Relaxed structures: In0.375Ga0.625As/In0.875Al0.125P on In0.375Al0.625As(001)

Each layer is strained to the substrate's lattice, and an alloy is one quasirandom cell.

Bulk In0.875Al0.125P, strained in its (001) plane (In0.875Al0.125P), relaxed in r2SCAN+rVV10:
{"group": "C2", "cell": {"a": 11.646, "b": 11.646, "c": 11.672, "beta": 90.0}, "sites": [["Al", "4c", 0.1228, 0.625, 0.3775], ["In", "4c", 0.1227, 0.6247, 0.8724], ["In", "4c", 0.1246, 0.3774, 0.127], ["In", "4c", 0.1248, 0.8728, 0.6222], ["In", "4c", 0.1252, 0.8728, 0.128], ["In", "4c", 0.1253, 0.3772, 0.6228], ["In", "4c", 0.1274, 0.1246, 0.3775], ["In", "4c", 0.1274, 0.1253, 0.8725], ["P", "2a", 0, 0.2511, 0], ["P", "2a", 0, 0.75, 0], ["P", "2b", 0, 0.2499, 0.5], ["P", "2b", 0, 0.7375, 0.5], ["P", "4c", 0.0005, 0.9995, 0.2526], ["P", "4c", 0.0062, 0.5063, 0.2581], ["P", "4c", 0.2429, 0.7445, 0.2604], ["P", "4c", 0.2437, 0.506, 0.4923], ["P", "4c", 0.2493, 0.4995, 0.9976], ["P", "4c", 0.25, 0.2501, 0.2502]]}

A superlattice of the two layers (3 Al, 24 As, 15 Ga, 30 In and 24 P atoms), relaxed in r2SCAN:
96
Lattice="8.235 0 0 0 8.235 0 0 0 34.9355" pbc="T T T"
Ga 0.005 4.16 0.674
Ga 4.113 4.152 0.693
In 0.005 8.21 0.686
Ga 4.113 8.193 0.702
As 2.057 4.206 2.059
As 6.178 4.205 2.05
As 2.163 8.14 2.169
As 6.072 8.142 2.161
In 2.099 2.092 3.593
In 6.136 2.092 3.588
Ga 2.093 6.135 3.58
Ga 6.142 6.135 3.573
As 8.233 6.17 4.912
As 4.119 6.07 5.031
As 8.234 2.051 5.095
As 4.119 2.165 5.217
In -0.001 4.159 6.59
Ga 4.118 4.16 6.602
In -0.001 8.183 6.595
In 4.118 8.192 6.599
As 2.16 4.139 8.082
As 6.075 4.139 8.083
As 2.058 8.229 8.194
As 6.177 8.229 8.195
Ga 2.092 2.099 9.508
Ga 6.143 2.099 9.508
Ga 2.091 6.151 9.5
Ga 6.144 6.151 9.501
As 0 2.167 10.85
As 0 6.083 10.8
As 4.117 6.177 10.902
As 4.118 2.06 10.953
Ga -0.001 4.159 12.291
Ga 4.118 4.152 12.3
In -0.001 8.213 12.313
Ga 4.118 8.199 12.316
As 2.061 4.205 13.666
As 6.174 4.205 13.669
As 2.166 8.142 13.784
As 6.068 8.142 13.786
In 2.104 2.094 15.208
In 6.131 2.094 15.212
Ga 2.099 6.133 15.195
Ga 6.136 6.133 15.199
As 0.002 6.167 16.52
As 0.002 2.053 16.706
As 4.114 6.048 16.656
As 4.115 2.175 16.845
In 0.002 4.159 18.202
In 0.003 8.18 18.198
In 4.113 8.186 18.2
Al 4.113 4.154 18.254
P 2.148 4.135 19.615
P 6.085 4.142 19.598
P 2.056 8.22 19.688
P 6.178 8.213 19.671
In 2.072 2.075 21.145
In 6.163 2.075 21.108
In 6.162 6.16 21.145
In 2.071 6.16 21.154
P 4.139 2.059 22.642
P 8.214 2.066 22.62
P 4.121 6.176 22.634
P 8.23 6.167 22.612
In 4.143 4.13 24.116
In 8.209 4.129 24.112
In 4.141 8.222 24.12
In 8.208 8.221 24.118
P 2.058 4.115 25.548
P 2.066 0.001 25.572
P 6.176 4.219 25.645
P 6.165 8.131 25.668
In 2.08 2.072 27.035
In 6.159 2.071 27.031
In 2.077 6.162 27.037
Al 6.162 6.16 27.036
P 8.132 6.177 28.384
P 0.001 2.053 28.47
P 4.121 2.151 28.547
P 4.223 6.082 28.46
Al 4.139 4.131 29.866
In 8.215 4.134 29.901
In 4.139 8.217 29.903
In 8.214 8.214 29.912
P 2.18 4.127 31.231
P 6.054 4.107 31.276
P 6.174 0.011 31.413
P 2.062 8.231 31.366
In 2.1 2.103 32.805
In 2.098 6.136 32.786
In 6.137 6.134 32.803
In 6.136 2.102 32.85
P 0.005 6.068 34.216
P 0.012 2.177 34.283
P 4.113 6.172 34.332
P 4.106 2.059 34.4
